Relaxed structures from a DFT study of these cases:
- tricarbonyl(trimethylenemethane)ruthenium adsorbed on a full inhibitor layer of HCOOH (bound by HCOOH → CHO2* + ½ H2; 7.6 per nm²) on bare Ru(0001)
- the reaction Ru(tmm)(CO)3 → Ru(tmm)(CO)2* + CO* (Ru(tmm)(CO)3 = tricarbonyl(trimethylenemethane)ruthenium) at a full inhibitor layer of HCOOH (bound by HCOOH → CHO2* + ½ H2; 7.6 per nm²) on bare Ru(0001)
- the reaction [CHO2]* + Ru(tmm)(CO)3 → [CHO2]Ru(tmm)(CO)2* + CO (Ru(tmm)(CO)3 = tricarbonyl(trimethylenemethane)ruthenium) at a full inhibitor layer of HCOOH (bound by HCOOH → CHO2* + ½ H2; 7.6 per nm²) on bare Ru(0001)
- the reaction Ru(tmm)(CO)3 → C7H5O3Ru* + H* (by C-H scission; Ru(tmm)(CO)3 = tricarbonyl(trimethylenemethane)ruthenium) at a full inhibitor layer of HCOOH (bound by HCOOH → CHO2* + ½ H2; 7.6 per nm²) on bare Ru(0001)
- tricarbonyl(trimethylenemethane)ruthenium adsorbed on a full inhibitor layer of HCOOH (bound by HCOOH → CHO2* + ½ H2; 7.6 per nm²), less one molecule per cell, on bare Ru(0001)
- the reaction Ru(tmm)(CO)3 → Ru(tmm)(CO)2* + CO* (Ru(tmm)(CO)3 = tricarbonyl(trimethylenemethane)ruthenium) at a full inhibitor layer of HCOOH (bound by HCOOH → CHO2* + ½ H2; 7.6 per nm²), less one molecule per cell, on bare Ru(0001)
- the reaction Ru(tmm)(CO)3 → C7H5O3Ru* + H* (by C-H scission; Ru(tmm)(CO)3 = tricarbonyl(trimethylenemethane)ruthenium) at a full inhibitor layer of HCOOH (bound by HCOOH → CHO2* + ½ H2; 7.6 per nm²), less one molecule per cell, on bare Ru(0001)
- the reaction [CHO2]* + Ru(tmm)(CO)3 → [CHO2]Ru(tmm)(CO)2* + CO (Ru(tmm)(CO)3 = tricarbonyl(trimethylenemethane)ruthenium) at a full inhibitor layer of HCOOH (bound by HCOOH → CHO2* + ½ H2; 7.6 per nm²), less one molecule per cell, on bare Ru(0001)

They can include metastable forms and reference structures, such as a clean host or a free molecule. Learned potentials proposed many of the starting structures, and made any amorphous part.

A slab (C18H17O25Ru101), relaxed in r2SCAN+rVV10 with the first 50 atoms held:
161
Lattice="13.485 0 0 -6.7425 11.6784 0 0 0 27.5" pbc="T T F"
Ru 0 1.557 6
Ru 2.697 1.557 6
Ru 5.394 1.557 6
Ru 8.091 1.557 6
Ru 10.788 1.557 6
Ru -1.349 3.893 6
Ru 1.348 3.893 6
Ru 4.045 3.893 6
Ru 6.742 3.893 6
Ru 9.439 3.893 6
Ru -2.697 6.229 6
Ru 0 6.229 6
Ru 2.697 6.229 6
Ru 5.394 6.229 6
Ru 8.091 6.229 6
Ru -4.046 8.564 6
Ru -1.349 8.564 6
Ru 1.348 8.564 6
Ru 4.045 8.564 6
Ru 6.742 8.564 6
Ru -5.394 10.9 6
Ru -2.697 10.9 6
Ru 0 10.9 6
Ru 2.697 10.9 6
Ru 5.394 10.9 6
Ru 1.348 0.779 8.126
Ru 4.045 0.779 8.126
Ru 6.742 0.779 8.126
Ru 9.439 0.779 8.126
Ru 12.136 0.779 8.126
Ru 0 3.114 8.126
Ru 2.697 3.114 8.126
Ru 5.394 3.114 8.126
Ru 8.091 3.114 8.126
Ru 10.788 3.114 8.126
Ru -1.349 5.45 8.126
Ru 1.348 5.45 8.126
Ru 4.045 5.45 8.126
Ru 6.742 5.45 8.126
Ru 9.439 5.45 8.126
Ru -2.697 7.786 8.126
Ru 0 7.786 8.126
Ru 2.697 7.786 8.126
Ru 5.394 7.786 8.126
Ru 8.091 7.786 8.126
Ru -4.046 10.121 8.126
Ru -1.349 10.121 8.126
Ru 1.348 10.121 8.126
Ru 4.045 10.121 8.126
Ru 6.742 10.121 8.126
Ru 0.013 1.572 10.223
Ru 2.706 1.55 10.245
Ru 5.391 1.558 10.248
Ru 10.781 1.561 10.237
Ru 4.049 3.89 10.248
Ru -5.413 10.901 10.249
Ru 5.385 10.896 10.235
Ru 8.088 1.561 10.26
Ru -1.351 3.878 10.258
Ru 1.352 3.9 10.259
Ru 6.741 3.89 10.263
Ru 9.44 3.887 10.266
Ru -2.699 6.223 10.255
Ru 0.007 6.226 10.258
Ru 2.703 6.233 10.26
Ru 5.402 6.229 10.254
Ru 8.095 6.225 10.258
Ru -4.045 8.565 10.253
Ru -1.349 8.556 10.262
Ru 1.348 8.564 10.251
Ru 4.043 8.572 10.26
Ru 6.743 8.567 10.256
Ru -2.697 10.893 10.25
Ru -0.005 10.891 10.255
Ru 2.696 10.906 10.264
Ru 1.364 0.773 12.243
Ru 6.728 0.738 12.286
Ru 4.04 0.764 12.263
Ru 9.455 0.788 12.307
Ru 0.04 3.129 12.303
Ru 2.696 3.057 12.284
Ru 5.4 3.097 12.301
Ru 8.059 3.102 12.312
Ru 10.778 3.12 12.311
Ru 4.055 5.424 12.289
Ru 9.466 5.423 12.304
Ru -1.314 5.461 12.292
Ru 1.405 5.45 12.299
Ru 6.754 5.473 12.301
Ru -2.718 7.793 12.298
Ru 0.014 7.758 12.298
Ru 2.715 7.811 12.3
Ru 5.364 7.804 12.294
Ru 8.086 7.761 12.293
Ru -1.395 10.091 12.291
Ru 1.31 10.121 12.3
Ru 6.734 10.123 12.297
Ru -4.1 10.158 12.287
Ru 4.032 10.168 12.303
Ru 12.186 0.8 12.357
C 12.359 0.926 14.186
O 6.688 0.49 14.346
O -1.109 5.606 14.349
O 9.548 0.653 14.393
O 2.499 2.665 14.351
O 5.569 3.049 14.354
O 0.291 3.105 14.382
O 7.821 3.056 14.369
O 10.706 3.294 14.37
O 3.937 5.315 14.359
O 9.605 5.256 14.363
O 1.694 5.41 14.373
O 6.828 5.666 14.364
O 0.002 7.563 14.359
O 7.992 7.59 14.356
O 2.905 7.915 14.367
O 5.156 7.904 14.354
O -2.744 7.994 14.369
O -1.652 9.958 14.354
O 6.882 10.135 14.383
O 1.069 10.219 14.368
O -4.364 10.346 14.376
O 3.922 10.382 14.375
C 1.38 2.812 14.923
C 6.691 3.035 14.922
C 10.168 4.283 14.927
C 2.819 5.341 14.925
C -0.524 6.562 14.914
C 7.405 6.633 14.92
C 4.036 7.963 14.916
C -2.242 9.004 14.919
C -5.483 10.192 14.937
C 0.458 11.173 14.915
C 3.317 11.324 14.943
O 12.451 0.97 15.346
H 1.364 2.659 16.012
H 6.687 3.001 16.017
H 10.189 4.3 16.023
H 2.823 5.298 16.023
H -0.479 6.524 16.008
H 7.398 6.642 16.017
H 4.044 8.041 16.012
H -2.31 9.053 16.014
H -5.471 10.125 16.034
H 0.383 11.147 16.009
H 3.264 11.275 16.038
C 10.207 1.844 17.344
O 9.07 2.025 17.401
C -0.959 3.372 17.378
H 5.742 10.423 17.379
H 1.077 0.159 17.474
Ru 12.065 1.551 17.457
O -0.656 4.481 17.456
C 5.308 11.078 18.128
C 0.566 0.786 18.196
H 4.382 10.746 18.582
H 1.175 1.526 18.7
C 12.893 0.286 18.86
C 12.166 1.307 19.585
H 11.227 1.034 20.052
H -0.751 2.069 20.105

A slab (C11H11O22Ru100), relaxed in r2SCAN+rVV10 with the first 50 atoms held:
144
Lattice="13.485 0 0 -6.7425 11.6784 0 0 0 25" pbc="T T F"
Ru 0 1.557 6
Ru 2.697 1.557 6
Ru 5.394 1.557 6
Ru 8.091 1.557 6
Ru 10.788 1.557 6
Ru -1.349 3.893 6
Ru 1.348 3.893 6
Ru 4.045 3.893 6
Ru 6.742 3.893 6
Ru 9.439 3.893 6
Ru -2.697 6.229 6
Ru 0 6.229 6
Ru 2.697 6.229 6
Ru 5.394 6.229 6
Ru 8.091 6.229 6
Ru -4.046 8.564 6
Ru -1.349 8.564 6
Ru 1.348 8.564 6
Ru 4.045 8.564 6
Ru 6.742 8.564 6
Ru -5.394 10.9 6
Ru -2.697 10.9 6
Ru 0 10.9 6
Ru 2.697 10.9 6
Ru 5.394 10.9 6
Ru 1.348 0.779 8.126
Ru 4.045 0.779 8.126
Ru 6.742 0.779 8.126
Ru 9.439 0.779 8.126
Ru 12.136 0.779 8.126
Ru 0 3.114 8.126
Ru 2.697 3.114 8.126
Ru 5.394 3.114 8.126
Ru 8.091 3.114 8.126
Ru 10.788 3.114 8.126
Ru -1.349 5.45 8.126
Ru 1.348 5.45 8.126
Ru 4.045 5.45 8.126
Ru 6.742 5.45 8.126
Ru 9.439 5.45 8.126
Ru -2.697 7.786 8.126
Ru 0 7.786 8.126
Ru 2.697 7.786 8.126
Ru 5.394 7.786 8.126
Ru 8.091 7.786 8.126
Ru -4.046 10.121 8.126
Ru -1.349 10.121 8.126
Ru 1.348 10.121 8.126
Ru 4.045 10.121 8.126
Ru 6.742 10.121 8.126
Ru 5.388 1.556 10.249
Ru 8.091 1.563 10.246
Ru 4.049 3.888 10.249
Ru -0.001 6.231 10.247
Ru 0.003 1.56 10.259
Ru 2.702 1.558 10.251
Ru 10.787 1.562 10.257
Ru -1.352 3.886 10.255
Ru 1.347 3.884 10.257
Ru 6.739 3.893 10.26
Ru 9.437 3.893 10.263
Ru -2.695 6.228 10.257
Ru 2.703 6.229 10.254
Ru 5.396 6.223 10.256
Ru 8.092 6.23 10.259
Ru -4.047 8.567 10.26
Ru -1.351 8.568 10.259
Ru 1.353 8.574 10.254
Ru 4.036 8.563 10.26
Ru 6.742 8.565 10.257
Ru -5.391 10.899 10.258
Ru -2.699 10.899 10.253
Ru 0.006 10.894 10.254
Ru 2.699 10.906 10.25
Ru 5.397 10.9 10.26
Ru 6.738 0.774 12.247
Ru 1.352 5.445 12.241
Ru 1.357 0.754 12.297
Ru 4.057 0.777 12.27
Ru 9.448 0.786 12.298
Ru 12.107 0.792 12.298
Ru 0.02 3.116 12.306
Ru 2.689 3.108 12.303
Ru 5.396 3.092 12.302
Ru 8.056 3.101 12.306
Ru 10.78 3.143 12.301
Ru 4.037 5.444 12.29
Ru 9.46 5.439 12.299
Ru -1.31 5.466 12.289
Ru 6.75 5.471 12.3
Ru 2.68 7.741 12.302
Ru -2.711 7.803 12.298
Ru 0.001 7.771 12.285
Ru 5.373 7.812 12.295
Ru 8.074 7.769 12.3
Ru -4.013 10.109 12.299
Ru 1.348 10.137 12.297
Ru 4.043 10.099 12.291
Ru 6.769 10.14 12.3
Ru -1.313 10.156 12.299
O 1.298 0.567 14.366
O 9.625 0.788 14.358
O 11.879 0.834 14.362
O 5.552 2.981 14.374
O 7.806 2.995 14.389
O 2.498 3.119 14.373
O 0.243 3.186 14.376
O 10.715 3.348 14.363
O 9.584 5.287 14.372
O 3.886 5.512 14.36
O -1.092 5.625 14.369
O 6.809 5.659 14.367
O 2.602 7.365 14.379
O -0.064 7.622 14.366
O 7.967 7.589 14.366
O -2.783 7.977 14.373
O 5.281 8.029 14.375
O 4.087 9.929 14.359
O -3.847 9.957 14.37
O 1.195 10.186 14.367
O 6.889 10.315 14.374
O -1.051 10.364 14.386
C 10.749 0.808 14.916
C 6.675 2.994 14.939
C 1.37 3.113 14.928
C 10.162 4.321 14.927
C 3.229 6.417 14.923
C -0.607 6.641 14.926
C 7.382 6.628 14.923
C -3.307 8.972 14.931
C 4.717 9.008 14.926
C 0.082 10.259 14.934
C -6.029 11.287 14.929
H 10.747 0.804 16.014
H 6.665 2.986 16.037
H 1.371 3.06 16.026
H 10.183 4.326 16.024
H 3.189 6.376 16.022
H 7.37 6.636 16.021
H -0.642 6.659 16.025
H -3.29 8.985 16.028
H 4.76 9.045 16.023
H 0.091 10.252 16.032
H -6.04 11.301 16.027

A slab (C18H17O25Ru101), relaxed in r2SCAN+rVV10 with the first 50 atoms held:
161
Lattice="13.485 0 0 -6.7425 11.6784 0 0 0 27.5" pbc="T T F"
Ru 0 1.557 6
Ru 2.697 1.557 6
Ru 5.394 1.557 6
Ru 8.091 1.557 6
Ru 10.788 1.557 6
Ru -1.349 3.893 6
Ru 1.348 3.893 6
Ru 4.045 3.893 6
Ru 6.742 3.893 6
Ru 9.439 3.893 6
Ru -2.697 6.229 6
Ru 0 6.229 6
Ru 2.697 6.229 6
Ru 5.394 6.229 6
Ru 8.091 6.229 6
Ru -4.046 8.564 6
Ru -1.349 8.564 6
Ru 1.348 8.564 6
Ru 4.045 8.564 6
Ru 6.742 8.564 6
Ru -5.394 10.9 6
Ru -2.697 10.9 6
Ru 0 10.9 6
Ru 2.697 10.9 6
Ru 5.394 10.9 6
Ru 1.348 0.779 8.126
Ru 4.045 0.779 8.126
Ru 6.742 0.779 8.126
Ru 9.439 0.779 8.126
Ru 12.136 0.779 8.126
Ru 0 3.114 8.126
Ru 2.697 3.114 8.126
Ru 5.394 3.114 8.126
Ru 8.091 3.114 8.126
Ru 10.788 3.114 8.126
Ru -1.349 5.45 8.126
Ru 1.348 5.45 8.126
Ru 4.045 5.45 8.126
Ru 6.742 5.45 8.126
Ru 9.439 5.45 8.126
Ru -2.697 7.786 8.126
Ru 0 7.786 8.126
Ru 2.697 7.786 8.126
Ru 5.394 7.786 8.126
Ru 8.091 7.786 8.126
Ru -4.046 10.121 8.126
Ru -1.349 10.121 8.126
Ru 1.348 10.121 8.126
Ru 4.045 10.121 8.126
Ru 6.742 10.121 8.126
Ru 5.38 1.539 10.209
Ru 2.7 1.552 10.25
Ru 0.01 6.221 10.248
Ru 5.403 6.225 10.249
Ru -1.348 8.556 10.25
Ru 1.347 8.573 10.238
Ru 4.045 8.572 10.25
Ru -2.693 10.9 10.246
Ru 0.005 1.556 10.258
Ru 8.09 1.56 10.262
Ru 10.784 1.559 10.255
Ru -1.351 3.882 10.252
Ru 1.344 3.893 10.261
Ru 4.041 3.894 10.251
Ru 6.743 3.894 10.256
Ru 9.435 3.892 10.266
Ru -2.696 6.226 10.252
Ru 2.705 6.224 10.253
Ru 8.094 6.228 10.257
Ru -4.046 8.567 10.254
Ru 6.739 8.564 10.255
Ru -5.386 10.896 10.261
Ru 0.008 10.9 10.255
Ru 2.697 10.916 10.264
Ru 5.396 10.902 10.259
Ru 2.687 7.793 12.243
Ru 1.367 0.736 12.303
Ru 4.072 0.777 12.325
Ru 6.678 0.822 12.319
Ru 12.112 0.791 12.297
Ru 0.017 3.109 12.301
Ru 2.676 3.097 12.307
Ru 5.375 3.074 12.266
Ru 8.05 3.136 12.33
Ru 10.779 3.141 12.298
Ru 4.061 5.446 12.286
Ru 9.468 5.444 12.299
Ru -1.307 5.452 12.276
Ru 1.408 5.467 12.296
Ru 6.751 5.475 12.297
Ru -2.714 7.798 12.289
Ru 0.003 7.753 12.273
Ru 5.354 7.803 12.288
Ru 8.074 7.779 12.289
Ru -4.001 10.114 12.307
Ru -1.304 10.106 12.308
Ru 1.349 10.092 12.319
Ru 4.05 10.103 12.294
Ru 6.763 10.13 12.296
Ru 9.466 0.804 12.356
H 7.974 0.096 13.21
C 5.382 1.428 13.834
H 5.31 2.583 14.059
O -1.135 5.569 14.347
O 6.828 5.714 14.346
O -0.072 7.532 14.342
O 1.266 0.511 14.376
O 9.708 0.842 14.442
O 11.954 0.831 14.372
O 2.452 3.026 14.393
O 0.2 3.119 14.368
O 7.951 3.201 14.429
O 10.761 3.375 14.356
O 9.635 5.323 14.373
O 3.986 5.476 14.363
O 1.747 5.672 14.381
O 7.946 7.659 14.362
O -2.812 7.931 14.363
O 5.137 7.948 14.372
O 1.259 9.815 14.397
O -3.831 9.937 14.387
O 4.05 9.911 14.371
O -0.99 10.01 14.385
O 6.859 10.259 14.374
C 1.311 3.035 14.933
C 10.244 4.369 14.917
C 2.88 5.61 14.93
C -0.614 6.555 14.91
C 7.368 6.693 14.912
C -3.313 8.931 14.931
C 4.615 8.943 14.931
C 0.122 9.78 14.929
C -6.063 11.228 14.934
C 10.848 0.833 14.964
C 5.31 0.885 15.214
H 3.186 1.158 15.333
C 7.338 3.441 15.475
H 7.441 0.839 15.641
O 6.077 3.451 15.65
C 4.061 0.802 15.857
H 1.295 2.983 16.032
H 10.322 4.4 16.014
H 2.892 5.691 16.025
H -0.622 6.561 16.008
H 7.334 6.7 16.011
H -3.3 8.924 16.03
H 4.635 8.955 16.03
H 0.105 9.555 16.003
H -6.075 11.236 16.033
C 6.453 0.648 16.054
H 10.883 0.828 16.062
H 7.969 3.646 16.361
H -2.855 11.664 16.55
H -0.334 11.47 16.716
Ru 5.364 2.197 17.191
C 3.983 3.455 17.691
O 3.147 4.163 18.014
C 6.74 2.801 18.372
C 4.809 0.985 18.489
O 7.508 3.082 19.171
O 4.492 0.236 19.296

A slab (C18H17O25Ru101), relaxed in r2SCAN+rVV10 with the first 50 atoms held:
161
Lattice="13.485 0 0 -6.7425 11.6784 0 0 0 27.5" pbc="T T F"
Ru 0 1.557 6
Ru 2.697 1.557 6
Ru 5.394 1.557 6
Ru 8.091 1.557 6
Ru 10.788 1.557 6
Ru -1.349 3.893 6
Ru 1.348 3.893 6
Ru 4.045 3.893 6
Ru 6.742 3.893 6
Ru 9.439 3.893 6
Ru -2.697 6.229 6
Ru 0 6.229 6
Ru 2.697 6.229 6
Ru 5.394 6.229 6
Ru 8.091 6.229 6
Ru -4.046 8.564 6
Ru -1.349 8.564 6
Ru 1.348 8.564 6
Ru 4.045 8.564 6
Ru 6.742 8.564 6
Ru -5.394 10.9 6
Ru -2.697 10.9 6
Ru 0 10.9 6
Ru 2.697 10.9 6
Ru 5.394 10.9 6
Ru 1.348 0.779 8.126
Ru 4.045 0.779 8.126
Ru 6.742 0.779 8.126
Ru 9.439 0.779 8.126
Ru 12.136 0.779 8.126
Ru 0 3.114 8.126
Ru 2.697 3.114 8.126
Ru 5.394 3.114 8.126
Ru 8.091 3.114 8.126
Ru 10.788 3.114 8.126
Ru -1.349 5.45 8.126
Ru 1.348 5.45 8.126
Ru 4.045 5.45 8.126
Ru 6.742 5.45 8.126
Ru 9.439 5.45 8.126
Ru -2.697 7.786 8.126
Ru 0 7.786 8.126
Ru 2.697 7.786 8.126
Ru 5.394 7.786 8.126
Ru 8.091 7.786 8.126
Ru -4.046 10.121 8.126
Ru -1.349 10.121 8.126
Ru 1.348 10.121 8.126
Ru 4.045 10.121 8.126
Ru 6.742 10.121 8.126
Ru 5.387 1.538 10.227
Ru 2.703 1.558 10.248
Ru -1.355 3.883 10.247
Ru 1.344 3.885 10.249
Ru 0.005 6.229 10.24
Ru -1.349 8.554 10.248
Ru 1.355 8.574 10.247
Ru -2.695 10.9 10.241
Ru 0.009 10.898 10.242
Ru 0.002 1.556 10.254
Ru 8.09 1.56 10.265
Ru 10.782 1.561 10.263
Ru 4.044 3.894 10.251
Ru 6.741 3.897 10.261
Ru 9.434 3.89 10.271
Ru -2.7 6.227 10.253
Ru 2.707 6.228 10.252
Ru 5.397 6.225 10.257
Ru 8.091 6.231 10.256
Ru -4.043 8.568 10.255
Ru 4.04 8.567 10.258
Ru 6.743 8.567 10.254
Ru -5.385 10.899 10.26
Ru 2.698 10.911 10.257
Ru 5.399 10.901 10.257
Ru 1.359 5.442 12.236
Ru 1.367 0.755 12.299
Ru 4.061 0.788 12.322
Ru 6.66 0.774 12.33
Ru 12.113 0.792 12.296
Ru 0.012 3.112 12.29
Ru 2.673 3.125 12.305
Ru 5.373 3.084 12.27
Ru 10.787 3.147 12.302
Ru 4.043 5.446 12.297
Ru 9.465 5.445 12.298
Ru -1.307 5.46 12.272
Ru 6.749 5.483 12.302
Ru 2.688 7.744 12.294
Ru -2.707 7.802 12.292
Ru 0.011 7.758 12.269
Ru 5.376 7.816 12.294
Ru 8.083 7.784 12.288
Ru -3.997 10.121 12.306
Ru -1.296 10.113 12.299
Ru 1.35 10.134 12.291
Ru 4.048 10.107 12.291
Ru 6.776 10.139 12.296
Ru 9.486 0.763 12.355
Ru 8.048 3.173 12.361
H 7.997 1.446 13.178
C 5.353 1.433 13.829
H 5.362 2.594 14.049
O 0.003 7.53 14.347
O 1.267 0.575 14.371
O 9.712 0.768 14.44
O 11.958 0.846 14.371
O 0.18 3.177 14.361
O 2.432 3.208 14.397
O 10.764 3.377 14.361
O 9.673 5.347 14.37
O 3.901 5.522 14.376
O -1.082 5.576 14.354
O 6.829 5.753 14.354
O 2.633 7.386 14.373
O 8.002 7.666 14.357
O -2.777 7.951 14.365
O 5.295 8.038 14.372
O -3.816 9.948 14.385
O 4.11 9.942 14.361
O -1 10.029 14.377
O 1.25 10.049 14.353
O 6.9 10.301 14.374
O 7.981 3.304 14.486
C 1.293 3.164 14.933
C 10.26 4.381 14.918
C 3.257 6.444 14.929
C -0.564 6.569 14.915
C 7.402 6.717 14.913
C -3.284 8.949 14.93
C 4.737 9.019 14.925
C 0.136 9.903 14.906
C -6.042 11.282 14.932
C 10.851 0.808 14.962
C 5.239 0.92 15.219
H 3.113 1.2 15.246
C 7.311 3.479 15.509
O 6.044 3.491 15.611
H 7.35 0.877 15.742
C 3.965 0.855 15.811
H 1.271 3.127 16.032
H 10.333 4.413 16.015
H 3.225 6.425 16.027
H -0.584 6.583 16.014
H 7.379 6.728 16.013
H -3.263 8.949 16.03
H 4.784 9.054 16.022
H 0.157 9.668 15.977
H -6.056 11.294 16.031
C 6.344 0.704 16.115
H 10.885 0.814 16.06
H 7.895 3.625 16.438
H 3.761 0.062 16.523
H -0.478 11.54 16.794
Ru 5.216 2.301 17.141
C 3.845 3.633 17.455
O 3.028 4.408 17.639
C 4.543 1.164 18.45
C 6.528 2.921 18.383
O 7.25 3.205 19.225
O 4.159 0.462 19.271
